Relaxed structures from a DFT study of the reaction C4H9S* + H2 → BuSH + H* at a full inhibitor layer of butanethiol (bound by BuSH + OH* → C4H9S* + H2O; 4.1 per nm²) on amorphous WO3 with 4.1 OH per nm² (a model of tungsten's native oxide)

They can include metastable forms and reference structures, such as a clean host or a free molecule. Learned potentials proposed many of the starting structures, and made any amorphous part.

A slab (C24H54O69S6W24), relaxed in r2SCAN+rVV10 with the first 41 atoms held:
177
Lattice="13 0 0 -6.5 11.2583 0 0 0 32.5" pbc="T T F"
O 9.265 6.312 6
O 4.03 7.802 6.834
O 5.083 1.396 6.901
O 6.802 7.093 6.996
W 8.525 6.497 7.505
O 9.619 2.319 7.848
W 5.19 7.299 7.954
O -4.59 11.031 8.09
O 8.461 4.839 8.161
O -3.351 7.589 8.39
W 5.209 1.922 8.495
O -0.436 8.037 8.541
O 4.078 3.421 8.591
O 6.772 2.964 8.651
O 0 2.267 8.779
O 4.562 5.848 8.786
O 1.914 5.646 9.039
W 8.707 3.062 9.056
O 5.324 8.605 9.173
O 6.236 0.538 9.312
O -2.498 9.727 9.434
O 3.776 1.086 9.534
O 7.17 6.813 9.628
W -1.751 8.041 9.59
W 3.143 4.679 9.686
W -3.952 10.958 9.659
O -5.116 9.355 10.006
O -2.032 6.262 10.066
O 8.383 1.628 10.191
O 9.856 3.882 10.182
O 2.038 3.284 10.321
W 0.402 2.379 10.408
O 1.269 0.734 10.642
W 6.707 8.163 10.662
O -0.513 4.042 10.75
W 7.045 0.512 11.014
O 11.819 1.503 11.228
O 2.555 7.682 11.188
O 1.342 10.29 11.179
O 3.686 5.254 11.291
O -0.996 8.367 11.286
O 5.667 9.834 11.214
W -1.912 4.954 11.45
O 5.244 7.316 11.642
O 5.379 0.192 11.764
O -3.484 10.369 11.771
O 9.224 5.695 11.951
O 7.709 7.883 12.205
W 5.157 11.208 12.175
W 3.564 7.022 12.38
O 7.216 1.769 12.494
O -1.018 6.129 12.488
O 3.165 1.644 12.592
O 3.494 10.947 12.657
O 0.473 2.567 12.789
O 10.683 3.748 12.773
W 3.865 0.138 12.937
O -2.783 7.777 13.221
W -0.74 8.191 13.196
W 8.773 6.755 13.305
O 1.019 8.699 13.38
O 2.221 6.075 13.522
O 3.614 8.414 13.604
O 6.171 11.06 13.599
O -1.33 9.747 13.691
O 4.518 5.624 13.882
O 7.156 5.904 13.91
O 7.885 0.038 14.159
O 5.228 1.092 14.216
O 2.293 3.499 14.209
W 2.396 9.829 14.281
W 6.842 1.828 14.365
O 8.889 2.665 14.517
W 0.505 2.897 14.505
O 9.636 5.424 14.522
O -3.692 10.808 14.514
O 11.48 1.961 14.686
W 10.282 3.706 14.705
O 6.375 3.48 14.762
O -0.71 4.24 14.77
O 8.318 8.068 14.934
W 2.922 5.083 14.962
O 3.978 10.687 15.163
W 5.946 5.616 15.272
S -0.853 7.197 15.32
O 0.721 1.332 15.437
W -4.662 9.71 15.596
W 11.919 0.385 15.665
O 5.713 7.182 15.891
O 1.986 9.367 15.859
O 4.366 4.636 16.022
H -0.046 9.347 16.113
O 6.625 10.159 16.062
H -1.799 9.21 16.215
S 2.324 6.818 16.329
C -0.86 8.691 16.398
S 7.326 1.088 16.574
H 2.919 1.981 16.598
S 1.477 3.921 16.79
S 10.155 3.566 17.012
S 7.288 5.02 17.096
O -3.832 9.591 17.083
H -0.932 5.014 17.203
O 11.553 0.841 17.264
H 5.849 2.864 17.315
C 2.576 2.61 17.424
H 8.64 6.959 17.419
H 4.222 8.451 17.605
C 6.209 1.931 17.746
H 3.447 3.128 17.834
C -1.785 4.785 17.841
H 5.348 1.271 17.885
H -2.385 5.695 17.936
H 3.947 5.954 17.879
H 6.964 7.278 17.871
C -0.736 8.3 17.858
C 7.779 6.555 17.959
C 3.114 6.653 17.969
H 0.123 7.634 17.993
H 1.007 1.279 18.059
H -1.625 7.742 18.171
H 3.268 0.185 18.418
C 3.588 8.037 18.394
H 0.315 10.088 18.402
C 1.861 1.804 18.496
H 2.733 8.715 18.493
H -1.427 10.199 18.581
H 2.378 6.239 18.663
C -0.57 9.536 18.736
H 7.875 2.699 18.85
H -0.779 3.332 19.049
C 6.941 2.169 19.059
C 2.789 0.806 19.178
H 1.449 2.489 19.246
C -1.354 4.251 19.197
H 5.563 9.746 19.258
H 0.348 5.541 19.358
C 8.131 6.266 19.406
H 7.221 1.206 19.502
H 8.903 5.488 19.452
H 5.84 3.933 19.585
H 5.197 7.274 19.599
H -3.562 7.971 19.559
H -5.217 10.589 19.641
H 3.587 1.347 19.694
C 4.374 7.992 19.701
H -2.237 3.971 19.784
H 7.257 5.857 19.924
C -0.525 5.273 19.964
C 6.117 2.981 20.053
H -1.104 6.194 20.088
C 8.615 7.519 20.126
H 7.812 8.263 20.125
C 4.925 9.365 20.06
C -0.446 9.188 20.214
H 4.118 10.089 20.196
C -4.451 11.169 20.159
H 5.178 2.463 20.273
H 0.412 8.535 20.393
H 3.736 7.615 20.509
H -1.338 8.667 20.573
H -3.773 10.466 20.647
H -0.317 10.084 20.825
H 1.552 0.499 20.937
H 5.514 9.339 20.979
H 7.819 3.747 21.156
H 0.532 3.855 21.218
C -0.077 4.756 21.323
C 6.874 3.233 21.35
H -3.115 6.517 21.571
C -3.944 7.229 21.554
H 7.11 2.293 21.853
H -0.937 4.5 21.947
H 0.515 5.5 21.859
H 6.295 3.847 22.043
H 8.238 6.797 22.136
H -3.615 8.136 22.064

A slab (C24H56O69S6W24), relaxed in r2SCAN+rVV10 with the first 41 atoms held:
179
Lattice="13 0 0 -6.5 11.2583 0 0 0 32.5" pbc="T T F"
O 9.265 6.312 6
O 4.03 7.802 6.834
O 5.083 1.396 6.901
O 6.802 7.093 6.996
W 8.525 6.497 7.505
O 9.619 2.319 7.848
W 5.19 7.299 7.954
O -4.59 11.031 8.09
O 8.461 4.839 8.161
O -3.351 7.589 8.39
W 5.209 1.922 8.495
O -0.436 8.037 8.541
O 4.078 3.421 8.591
O 6.772 2.964 8.651
O 0 2.267 8.779
O 4.562 5.848 8.786
O 1.914 5.646 9.039
W 8.707 3.062 9.056
O 5.324 8.605 9.173
O 6.236 0.538 9.312
O -2.498 9.727 9.434
O 3.776 1.086 9.534
O 7.17 6.813 9.628
W -1.751 8.041 9.59
W 3.143 4.679 9.686
W -3.952 10.958 9.659
O -5.116 9.355 10.006
O -2.032 6.262 10.066
O 8.383 1.628 10.191
O 9.856 3.882 10.182
O 2.038 3.284 10.321
W 0.402 2.379 10.408
O 1.269 0.734 10.642
W 6.707 8.163 10.662
O -0.513 4.042 10.75
W 7.045 0.512 11.014
O 11.819 1.503 11.228
O 2.555 7.682 11.188
O 1.342 10.29 11.179
O 3.686 5.254 11.291
O -0.996 8.367 11.286
O 5.706 9.806 11.319
W -1.923 4.955 11.44
O 5.238 7.311 11.646
O 5.396 0.132 11.776
O -3.485 10.381 11.771
O 9.238 5.706 11.943
W 5.055 11.221 12.147
O 7.718 7.864 12.198
W 3.576 7.05 12.391
O 3.232 1.681 12.541
O 7.186 1.764 12.493
O -1.011 6.103 12.457
O 3.388 10.978 12.571
O 0.644 2.481 12.753
O 10.628 3.712 12.774
W 3.873 0.162 12.93
O -2.748 7.765 13.24
W -0.784 8.21 13.197
O 0.996 8.764 13.219
W 8.786 6.745 13.322
O 3.584 8.458 13.579
O 12.407 0.044 13.671
O 2.219 6.169 13.666
O -1.372 9.726 13.795
O 7.198 5.872 13.914
O 4.516 5.729 13.954
O 7.936 0.121 14.212
O 5.228 1.063 14.204
O 2.493 3.557 14.334
W 2.253 9.793 14.28
W 6.82 1.86 14.372
W 0.739 2.926 14.448
O 8.711 2.878 14.501
O 9.712 5.465 14.474
O -3.758 10.895 14.479
O -0.657 4.018 14.572
W 10.261 3.688 14.675
O 6.249 3.483 14.762
O -4.613 8.061 14.939
W 2.93 5.26 15.113
O 10.946 1.931 15.224
S -0.525 7.041 15.201
W 5.989 5.602 15.297
O 3.854 10.51 15.251
O 0.486 1.457 15.462
W -4.662 9.73 15.555
W 11.733 0.321 15.736
O 1.57 9.216 15.722
O 5.842 7.165 15.948
O 6.608 10.154 15.855
O 4.385 4.692 16.08
H -1.164 9.118 16.269
H -2.382 7.826 16.445
C -1.317 8.064 16.5
S 7.257 1.104 16.587
H 2.839 2.225 16.701
S 2.699 6.977 16.657
S 1.327 4.14 16.782
S -2.552 4.499 16.898
S 7.344 4.937 17.081
O -3.897 9.726 17.081
O 11.579 0.398 17.431
H 5.741 2.839 17.367
C 2.409 2.834 17.501
H 7.257 7.279 17.638
C 6.113 1.896 17.77
H 5.263 1.217 17.887
H 0.804 1.477 17.935
H 9.999 2.353 17.883
H -1.273 2.726 17.853
C -0.765 7.706 17.867
H 0.309 7.912 17.891
H 3.235 3.347 18
H 4.419 5.997 18
H 8.813 6.523 18.035
H -0.892 6.632 18.043
H 3.795 9.208 18.031
C 10.739 3.136 18.057
C 7.727 6.41 18.097
C 3.419 6.374 18.225
H 1.379 10.112 18.352
H 3.07 0.411 18.465
C 1.605 1.989 18.474
H 5.257 8.38 18.508
H 2.794 5.542 18.555
H -1.295 9.571 18.801
H 7.721 2.723 18.916
H -2.558 8.368 18.863
C 4.275 8.701 18.876
C -1.476 8.502 18.959
C 6.838 2.101 19.092
H 1.365 9.947 19.078
C 2.463 0.954 19.195
H 1.116 2.64 19.209
C 3.454 7.479 19.267
H -5.554 10.68 19.292
H 7.203 1.136 19.461
C 10.675 3.641 19.489
C 7.287 6.233 19.539
H 2.432 7.786 19.517
H -1.533 4.382 19.65
H 6.198 6.117 19.58
H 9.723 4.159 19.664
H 4.975 10.568 19.726
H 5.612 3.728 19.771
H 3.158 1.465 19.869
H 7.711 5.309 19.946
H 7.285 8.336 19.985
C 4.437 9.673 20.036
C -4.883 11.214 19.97
C 5.961 2.76 20.149
H 11.735 1.93 20.243
H 3.872 7.036 20.181
H 9.995 1.789 20.338
H 5.067 2.152 20.315
C 7.705 7.416 20.404
H -4.206 7.53 20.358
C -1.019 8.093 20.352
H 3.462 9.986 20.42
C 10.824 2.491 20.48
H -1.23 7.036 20.538
H 0.057 8.24 20.474
H -4.261 10.473 20.477
H 1 0.454 20.724
H 4.984 9.21 20.863
H -1.524 8.675 21.127
H 7.613 3.532 21.323
C 6.702 2.946 21.467
H 7.001 1.981 21.885
C 10.867 2.969 21.924
H 6.178 7.138 21.918
C 7.263 7.252 21.851
H -1.286 3.639 22.091
H 6.089 3.459 22.209
H 9.958 3.518 22.184
H 7.716 6.365 22.301
H 7.545 8.116 22.456
H 10.96 2.133 22.62

A slab (C24H56O69S6W24), relaxed in r2SCAN+rVV10 with the first 41 atoms held:
179
Lattice="13 0 0 -6.5 11.2583 0 0 0 32.5" pbc="T T F"
O 9.265 6.312 6
O 4.03 7.802 6.834
O 5.083 1.396 6.901
O 6.802 7.093 6.996
W 8.525 6.497 7.505
O 9.619 2.319 7.848
W 5.19 7.299 7.954
O -4.59 11.031 8.09
O 8.461 4.839 8.161
O -3.351 7.589 8.39
W 5.209 1.922 8.495
O -0.436 8.037 8.541
O 4.078 3.421 8.591
O 6.772 2.964 8.651
O 0 2.267 8.779
O 4.562 5.848 8.786
O 1.914 5.646 9.039
W 8.707 3.062 9.056
O 5.324 8.605 9.173
O 6.236 0.538 9.312
O -2.498 9.727 9.434
O 3.776 1.086 9.534
O 7.17 6.813 9.628
W -1.751 8.041 9.59
W 3.143 4.679 9.686
W -3.952 10.958 9.659
O -5.116 9.355 10.006
O -2.032 6.262 10.066
O 8.383 1.628 10.191
O 9.856 3.882 10.182
O 2.038 3.284 10.321
W 0.402 2.379 10.408
O 1.269 0.734 10.642
W 6.707 8.163 10.662
O -0.513 4.042 10.75
W 7.045 0.512 11.014
O 11.819 1.503 11.228
O 2.555 7.682 11.188
O 1.342 10.29 11.179
O 3.686 5.254 11.291
O -0.996 8.367 11.286
O 5.712 9.808 11.323
W -1.923 4.951 11.447
O 5.241 7.313 11.645
O 5.394 0.139 11.772
O -3.486 10.38 11.772
O 9.24 5.696 11.954
W 5.053 11.222 12.147
O 7.72 7.87 12.202
W 3.575 7.049 12.389
O 3.224 1.68 12.533
O 7.188 1.77 12.487
O -1.011 6.105 12.466
O 3.387 10.97 12.568
O 0.625 2.487 12.774
O 10.646 3.719 12.791
W 3.871 0.164 12.927
O -2.748 7.769 13.223
W -0.777 8.207 13.195
O 1 8.763 13.23
W 8.787 6.757 13.316
O 2.223 6.133 13.633
O 3.573 8.445 13.587
O 12.402 0.061 13.669
O -1.367 9.729 13.775
O 4.529 5.709 13.929
O 7.209 5.878 13.916
O 7.939 0.132 14.21
O 5.228 1.073 14.196
O 2.494 3.516 14.336
W 2.254 9.804 14.288
W 6.821 1.866 14.364
W 0.729 2.918 14.471
O 8.725 2.877 14.512
O 9.715 5.47 14.494
O -3.748 10.898 14.484
O -0.659 4.025 14.612
O 6.259 3.493 14.741
W 10.262 3.709 14.704
O -4.589 8.059 14.945
W 2.948 5.225 15.076
S -0.571 7.073 15.23
O 3.856 10.506 15.239
O 10.951 1.929 15.255
W 5.991 5.614 15.29
O 0.491 1.446 15.483
W -4.658 9.731 15.553
W 11.734 0.316 15.738
O 1.566 9.256 15.737
O 6.607 10.135 15.813
O 5.82 7.185 15.917
O 4.401 4.681 16.065
H -0.954 9.273 16.163
H -2.274 8.129 16.504
C -1.192 8.262 16.489
S 7.215 1.134 16.598
S 2.699 6.978 16.554
H 2.873 2.237 16.718
S 1.357 4.145 16.789
S -2.572 4.467 16.953
S 7.333 4.982 17.092
O -3.926 9.738 17.097
H 5.7 2.913 17.249
O 11.599 0.329 17.436
H 8.607 6.978 17.374
C 2.447 2.853 17.515
C 6.028 1.978 17.703
H 5.155 1.324 17.787
H 10.079 2.24 17.784
H -1.213 2.7 17.77
H 0.475 7.862 17.786
C 7.788 6.539 17.948
H 6.931 7.211 17.884
C -0.608 7.992 17.864
H 0.838 1.511 17.986
C 10.783 3.039 18.02
H 3.272 3.38 18
H 4.339 5.922 17.958
C 3.454 6.532 18.15
H 4.42 8.449 18.229
H -1.02 7.06 18.269
H -0.398 10.056 18.394
H 3.069 0.392 18.469
C 1.656 2.016 18.506
H 2.233 10.882 18.564
H 2.725 5.933 18.704
C -0.906 9.169 18.793
H -1.978 9.394 18.772
H 7.659 2.665 18.914
C 3.8 7.821 18.879
C 6.671 2.218 19.063
H 2.886 8.389 19.074
C 2.514 0.971 19.213
H 1.191 2.676 19.249
H 2.492 10.738 19.247
H 5.717 4.102 19.43
H 9.087 5.644 19.397
C 8.21 6.295 19.381
H -5.548 10.752 19.417
C 10.716 3.387 19.496
H -3.668 8.12 19.54
H 6.835 1.259 19.568
H -1.595 4.212 19.718
H 3.256 1.468 19.845
H 9.71 3.734 19.755
C 5.843 3.143 19.949
H 7.414 5.77 19.922
C 1.671 0.02 20.05
H 5.462 7.008 19.974
H 7.668 8.267 20.05
H 10.348 1.368 20.124
H -0.96 1.788 20.065
H 4.837 2.733 20.082
C 8.538 7.604 20.089
C 4.538 7.559 20.187
C -0.453 8.907 20.221
H 0.62 8.699 20.26
H 5.429 9.534 20.275
C 11.056 2.171 20.353
H -4.21 10.53 20.547
H -0.973 8.044 20.647
H 1.109 0.558 20.819
H 3.934 6.907 20.829
C 4.864 8.855 20.918
H -0.649 9.766 20.867
H 7.503 3.765 21.197
H 3.95 9.374 21.216
C 6.491 3.365 21.308
C -4.045 7.381 21.536
H -3.17 6.728 21.595
C 11.028 2.487 21.841
H 5.454 8.672 21.819
H 6.569 2.426 21.863
H 5.92 4.068 21.918
H -3.794 8.321 22.031
H 10.041 2.844 22.148
H -1.247 3.266 22.092
H 8.152 6.906 22.106
H 11.265 1.606 22.441

A slab (C24H54O69S6W24), relaxed in r2SCAN+rVV10 with the first 41 atoms held:
177
Lattice="13 0 0 -6.5 11.2583 0 0 0 32.5" pbc="T T F"
O 9.265 6.312 6
O 4.03 7.802 6.834
O 5.083 1.396 6.901
O 6.802 7.093 6.996
W 8.525 6.497 7.505
O 9.619 2.319 7.848
W 5.19 7.299 7.954
O -4.59 11.031 8.09
O 8.461 4.839 8.161
O -3.351 7.589 8.39
W 5.209 1.922 8.495
O -0.436 8.037 8.541
O 4.078 3.421 8.591
O 6.772 2.964 8.651
O 0 2.267 8.779
O 4.562 5.848 8.786
O 1.914 5.646 9.039
W 8.707 3.062 9.056
O 5.324 8.605 9.173
O 6.236 0.538 9.312
O -2.498 9.727 9.434
O 3.776 1.086 9.534
O 7.17 6.813 9.628
W -1.751 8.041 9.59
W 3.143 4.679 9.686
W -3.952 10.958 9.659
O -5.116 9.355 10.006
O -2.032 6.262 10.066
O 8.383 1.628 10.191
O 9.856 3.882 10.182
O 2.038 3.284 10.321
W 0.402 2.379 10.408
O 1.269 0.734 10.642
W 6.707 8.163 10.662
O -0.513 4.042 10.75
W 7.045 0.512 11.014
O 11.819 1.503 11.228
O 2.555 7.682 11.188
O 1.342 10.29 11.179
O 3.686 5.254 11.291
O -0.996 8.367 11.286
O 5.739 9.817 11.321
W -1.923 4.95 11.445
O 5.239 7.324 11.649
O 5.41 0.112 11.797
O -3.483 10.385 11.785
O 9.232 5.683 11.966
O 7.716 7.855 12.204
W 5.074 11.22 12.153
W 3.566 7.053 12.394
O 3.264 1.681 12.539
O 7.145 1.822 12.455
O -1.011 6.106 12.453
O 3.41 10.937 12.547
O 0.621 2.466 12.775
O 10.664 3.713 12.79
W 3.883 0.157 12.943
O -2.756 7.77 13.213
W -0.789 8.213 13.197
O 0.988 8.774 13.242
W 8.784 6.753 13.323
O 2.226 6.069 13.565
O 3.537 8.429 13.608
O 12.402 0.04 13.692
O -1.387 9.717 13.819
O 4.538 5.705 13.945
O 7.225 5.889 13.985
O 7.973 0.177 14.11
O 5.249 1.061 14.24
W 6.82 1.91 14.337
O 2.504 3.472 14.317
W 2.227 9.836 14.289
W 0.73 2.895 14.471
O 8.714 2.905 14.457
O 9.738 5.472 14.493
O -3.76 10.916 14.494
O -0.653 4.003 14.629
O 6.223 3.523 14.727
W 10.265 3.703 14.695
O -4.589 8.08 14.947
W 2.947 5.182 15.036
S -0.576 6.995 15.163
O 3.852 10.5 15.246
O 10.931 1.927 15.259
W 5.972 5.64 15.329
O 0.473 1.434 15.488
W -4.651 9.743 15.575
W 11.721 0.314 15.756
O 1.488 9.407 15.755
O 5.781 7.222 15.921
O 6.616 10.156 15.884
O 4.368 4.726 16.105
H -1.305 9.022 16.283
S 2.497 6.987 16.367
C -1.327 7.96 16.523
S 7.355 1.238 16.555
H 2.976 2.221 16.645
H -2.364 7.614 16.566
S 1.41 4.081 16.794
S 10.351 4.494 16.938
O -3.869 9.733 17.094
H 5.6 2.771 17.206
S 7.204 4.985 17.203
H 5.126 1.077 17.387
O 11.555 0.369 17.452
C 2.517 2.776 17.467
C 5.934 1.795 17.558
H 8.449 6.972 17.665
H 10.394 2.262 17.845
C -0.613 7.667 17.833
H 0.335 8.211 17.845
H 1.046 1.252 17.853
H -0.377 6.598 17.9
H 6.72 7.218 17.938
H 4.344 8.59 17.886
H -1.062 3.101 18.04
H 3.318 3.31 17.986
H 4.027 6.12 18.008
C 3.171 6.798 18.045
C 10.853 3.209 18.118
C 7.554 6.538 18.119
C 1.76 1.86 18.415
H 2.703 8.868 18.432
H 3.326 0.384 18.542
C 3.557 8.189 18.533
H 2.386 6.353 18.664
H -1.853 9.088 18.88
C 6.332 1.844 19.025
C -1.474 8.07 19.025
H 0.904 11.238 19.011
H 1.169 2.463 19.109
H 7.195 2.512 19.131
H -2.356 7.419 19.054
C 2.683 0.951 19.22
C 10.442 3.6 19.533
H -5.229 10.592 19.455
C 6.651 0.481 19.629
H 5.512 2.309 19.586
H 9.364 3.448 19.638
C 7.767 6.3 19.6
H -0.746 11.111 19.59
H -2.375 4.669 19.695
H 3.339 1.564 19.848
H 8.642 5.663 19.75
H -4.27 8.211 19.815
H 5.233 9.975 19.807
H 6.911 5.761 20.022
C 4.031 8.176 19.982
H 0.057 3.875 20.134
H 4.871 7.478 20.082
C -4.61 11.237 20.082
H 11.47 1.811 20.17
C 7.964 7.625 20.332
C -0.708 7.972 20.336
H 7.045 8.217 20.268
H 0.163 8.633 20.324
C 4.449 9.565 20.448
H 3.605 10.259 20.403
H -0.349 6.953 20.504
C 11.225 2.797 20.581
H 3.232 7.788 20.624
H -3.95 10.595 20.671
H 1.229 0.51 20.772
C -0.506 3.529 21.005
C 7.15 0.591 21.062
H 8.067 1.185 21.107
H -1.33 8.254 21.189
H 10.6 2.618 21.46
H 4.82 9.549 21.475
H 0.867 10.87 21.492
H 0.155 2.9 21.605
H -0.756 4.413 21.597
H 6.411 1.08 21.703
C 8.357 7.431 21.789
H -3.698 6.887 21.867
H 7.6 6.857 22.329
H -4.522 8.387 22.301

A slab (C24H54O69S6W24), relaxed in r2SCAN+rVV10 with the first 41 atoms held:
177
Lattice="13 0 0 -6.5 11.2583 0 0 0 32.5" pbc="T T F"
O 9.265 6.312 6
O 4.03 7.802 6.834
O 5.083 1.396 6.901
O 6.802 7.093 6.996
W 8.525 6.497 7.505
O 9.619 2.319 7.848
W 5.19 7.299 7.954
O -4.59 11.031 8.09
O 8.461 4.839 8.161
O -3.351 7.589 8.39
W 5.209 1.922 8.495
O -0.436 8.037 8.541
O 4.078 3.421 8.591
O 6.772 2.964 8.651
O 0 2.267 8.779
O 4.562 5.848 8.786
O 1.914 5.646 9.039
W 8.707 3.062 9.056
O 5.324 8.605 9.173
O 6.236 0.538 9.312
O -2.498 9.727 9.434
O 3.776 1.086 9.534
O 7.17 6.813 9.628
W -1.751 8.041 9.59
W 3.143 4.679 9.686
W -3.952 10.958 9.659
O -5.116 9.355 10.006
O -2.032 6.262 10.066
O 8.383 1.628 10.191
O 9.856 3.882 10.182
O 2.038 3.284 10.321
W 0.402 2.379 10.408
O 1.269 0.734 10.642
W 6.707 8.163 10.662
O -0.513 4.042 10.75
W 7.045 0.512 11.014
O 11.819 1.503 11.228
O 2.555 7.682 11.188
O 1.342 10.29 11.179
O 3.686 5.254 11.291
O -0.996 8.367 11.286
O 5.706 9.807 11.315
W -1.924 4.956 11.44
O 5.237 7.311 11.645
O 5.395 0.135 11.774
O -3.486 10.379 11.771
O 9.237 5.707 11.942
W 5.058 11.221 12.146
O 7.713 7.863 12.2
W 3.575 7.047 12.389
O 3.229 1.68 12.535
O 7.186 1.767 12.494
O -1.013 6.104 12.459
O 3.391 10.973 12.568
O 0.643 2.48 12.75
O 10.627 3.715 12.778
W 3.871 0.162 12.928
O -2.751 7.772 13.236
W -0.785 8.211 13.197
O 0.997 8.761 13.218
W 8.787 6.746 13.324
O 3.582 8.451 13.581
O 12.412 0.04 13.668
O 2.227 6.15 13.653
O -1.369 9.732 13.787
O 7.203 5.872 13.929
O 4.53 5.725 13.962
O 7.941 0.124 14.201
O 5.224 1.068 14.201
O 2.5 3.54 14.329
W 2.255 9.793 14.273
W 6.82 1.854 14.373
W 0.74 2.923 14.446
O 8.714 2.883 14.519
O 9.718 5.472 14.471
O -3.755 10.895 14.482
O -0.649 4.024 14.568
W 10.265 3.693 14.68
O 6.256 3.478 14.773
O -4.613 8.064 14.939
W 2.941 5.242 15.103
O 10.952 1.934 15.216
S -0.539 7.06 15.212
O 3.857 10.511 15.244
W 5.997 5.592 15.314
O 0.488 1.454 15.459
W -4.661 9.731 15.557
W 11.735 0.323 15.732
O 1.573 9.229 15.718
O 6.609 10.155 15.859
O 5.847 7.15 15.978
O 4.389 4.687 16.09
H -1.312 9.137 16.185
H -2.373 7.748 16.54
C -1.337 8.095 16.499
S 7.24 1.071 16.582
S 2.673 6.968 16.62
H 2.818 2.197 16.72
S 1.332 4.133 16.778
S -2.525 4.518 16.898
S 7.358 4.915 17.093
O -3.898 9.722 17.084
O 11.575 0.406 17.426
H 5.745 2.825 17.361
C 2.391 2.819 17.512
H 7.297 7.258 17.648
H 5.216 1.206 17.836
C 6.085 1.865 17.751
C -0.656 7.914 17.843
H 0.374 8.271 17.768
H 0.753 1.502 17.936
H 9.955 2.374 17.854
H -1.311 2.719 17.887
H 3.221 3.323 18.015
H 4.4 6.067 17.999
H 3.636 9.235 17.97
C 10.701 3.145 18.06
C 7.707 6.377 18.138
H -0.615 6.849 18.098
C 3.381 6.402 18.203
H 8.798 6.459 18.155
H 3.001 0.391 18.493
C 1.561 1.993 18.482
H 2.786 5.545 18.528
H 5.123 8.499 18.517
H -1.481 9.739 18.634
C 4.112 8.773 18.842
H 7.685 2.637 18.944
C -1.398 8.687 18.931
H -2.427 8.32 19.006
C 6.786 2.028 19.092
C 2.383 0.935 19.213
H 1.082 2.658 19.211
C 3.345 7.516 19.235
H -5.669 10.691 19.246
H 7.126 1.048 19.447
C 10.596 3.641 19.492
H 6.069 6.091 19.5
C 7.157 6.219 19.544
H 2.306 7.774 19.464
H 9.633 4.145 19.647
H -1.625 4.39 19.678
H 4.702 10.683 19.68
H 5.564 3.656 19.772
H 3.066 1.423 19.915
H 7.099 8.331 19.937
C -5.004 11.199 19.949
H 7.557 5.308 20.001
C 4.177 9.778 19.983
C 5.903 2.682 20.146
H 11.652 1.927 20.243
H 3.77 7.105 20.161
H 0.307 9.002 20.232
H 9.912 1.779 20.316
H 5.005 2.077 20.297
C -0.701 8.583 20.28
H 3.171 10.066 20.303
C 7.489 7.426 20.414
C 10.736 2.482 20.475
H 8.577 7.551 20.461
H -4.41 10.437 20.459
H -0.609 7.54 20.597
H 0.871 0.439 20.696
H 4.69 9.355 20.852
H -1.248 9.122 21.056
H 7.544 3.446 21.339
C 6.634 2.855 21.47
H 5.831 7.182 21.788
C 6.917 7.294 21.819
H 6.932 1.888 21.881
C 10.761 2.942 21.926
H -1.391 3.605 22.113
H 6.014 3.359 22.214
H 9.851 3.491 22.18
H 7.325 6.418 22.329
H 7.142 8.172 22.427
H 10.839 2.096 22.61
